Relaxed surfaces of TbBi2O4Br (P4/mmm)

Miller indices refer to the conventional cell with roughly a = 3.9 Å, c = 9.2 Å. A slab's termination, or an adsorbate's site, needn't be the most stable one. Unless it was free, the lattice is the bulk crystal's, which may come from another functional.

A (100) slab (6 Bi, 3 Br, 12 O and 3 Tb atoms), relaxed in r2SCAN+rVV10:
24
Lattice="3.8771 0 0 0 9.1887 0 0 0 27.0114" pbc="T T F"
O 0 7.742 7.736
Bi 1.939 6.627 7.892
Br 0 4.605 9.367
O 1.939 1.026 9.688
O 1.939 7.526 9.732
Tb 0 9.013 9.736
Bi 1.939 2.354 11.331
O 0 1.321 11.553
O 0 7.709 11.629
Bi 1.939 6.574 11.778
O 1.939 1.392 13.441
Tb 0 0 13.506
Br 0 4.594 13.506
O 1.939 7.797 13.571
Bi 1.939 2.614 15.233
O 0 1.48 15.382
O 0 7.868 15.459
Bi 1.939 6.835 15.68
Tb 0 0.176 17.276
O 1.939 1.662 17.28
O 1.939 8.163 17.323
Br 0 4.583 17.644
Bi 1.939 2.562 19.12
O 0 1.447 19.275

A (100) slab (10 Bi, 5 Br, 20 O and 5 Tb atoms), relaxed in r2SCAN+rVV10 with the first 12 atoms held:
40
Lattice="3.8771 0 0 0 9.1887 0 0 0 34.7656" pbc="T T F"
O 0 1.383 15.444
Bi 1.939 2.482 15.444
Bi 1.939 6.707 15.444
O 0 7.805 15.444
Tb 0 0 17.383
O 1.939 1.383 17.383
Br 0 4.594 17.383
O 1.939 7.805 17.383
O 0 1.383 19.321
Bi 1.939 2.482 19.321
Bi 1.939 6.707 19.321
O 0 7.805 19.321
O 0 7.865 7.713
Bi 1.939 6.746 7.846
Br 0 4.714 9.336
O 1.939 1.117 9.748
O 1.939 7.623 9.695
Tb 0 9.117 9.745
Bi 1.939 2.406 11.437
O 0 1.37 11.604
O 0 7.75 11.595
Bi 1.939 6.607 11.681
Tb 0 0.035 13.518
O 1.939 1.392 13.499
Br 0 4.607 13.501
O 1.939 7.804 13.513
Tb 0 9.154 21.247
O 1.939 1.385 21.253
Br 0 4.582 21.265
O 1.939 7.796 21.266
Bi 1.939 2.582 23.085
O 0 1.439 23.171
O 0 7.819 23.162
Bi 1.939 6.782 23.329
Tb 0 0.071 25.021
O 1.939 8.072 25.018
O 1.939 1.566 25.07
Br 0 4.475 25.43
Bi 1.939 2.443 26.92
O 0 1.324 27.053
